Relaxed point defects in La2PtSi2 (C2/m)

Each is one defect in a periodic cell, named by the atoms that it adds and removes. Nearby atoms may have rearranged, and its site needn't be the most stable one. Unless it was free, the lattice is the bulk crystal's, which may come from another functional.

One interstitial N atom (La20NPt10Si20), relaxed in r2SCAN with the lattice free:
51
Lattice="-5.1776 0 9.6744 -16.5353 -0.0002 9.5795 -4.6762 -10.8171 19.3963" pbc="T T T"
Si -0.956 -0.024 0.734
La -4.3 -0.024 5.777
Si -2.038 -2.225 5.917
Si -7.49 -0.024 5.954
Pt -9.265 -0.024 7.808
Pt -3.64 -2.187 7.861
La -12.528 -0.024 8.182
La -6.85 -2.213 8.253
Si -6.041 -4.364 10.491
Si -11.698 -2.185 10.458
La -9.213 -0.024 10.992
Pt -6.768 -2.218 11.436
Pt -12.346 -0.024 11.396
Si -8.386 -2.279 13.389
La -17.632 -0.024 13.401
Si -13.606 -0.024 13.406
N -15.343 -0.024 13.516
La -6.077 -4.363 13.567
La -11.594 -2.286 13.554
La -15.083 -2.013 15.259
La -9.5 -4.391 15.469
Si -7.224 -6.528 15.599
Si -12.902 -4.337 15.551
Pt -8.837 -6.493 17.523
Pt -14.516 -4.372 17.475
La -12.026 -6.532 17.924
La -17.705 -4.333 17.877
La -6.348 -8.652 17.975
Si -15.221 -2.205 18.38
Si -20.825 -0.024 18.453
Si -9.465 -4.325 18.552
Si -16.897 -6.501 20.118
Si -11.196 -8.68 20.18
La -8.693 -6.496 20.738
La -14.372 -4.37 20.69
La -20.076 -2.091 20.762
Pt -11.913 -6.517 21.141
Pt -17.591 -4.348 21.093
Si -19.209 -4.299 23.025
Si -7.885 -8.586 23.111
Si -13.53 -6.567 23.073
La -16.933 -6.503 23.194
La -11.093 -8.579 23.276
La -14.582 -8.852 24.981
La -20.356 -6.474 25.096
Si -18.072 -8.64 25.218
Pt -19.674 -8.678 27.163
Si -14.719 -8.661 28.102
Si -20.321 -6.54 28.179
La -19.575 -8.775 30.484
Pt -22.802 -8.648 30.737
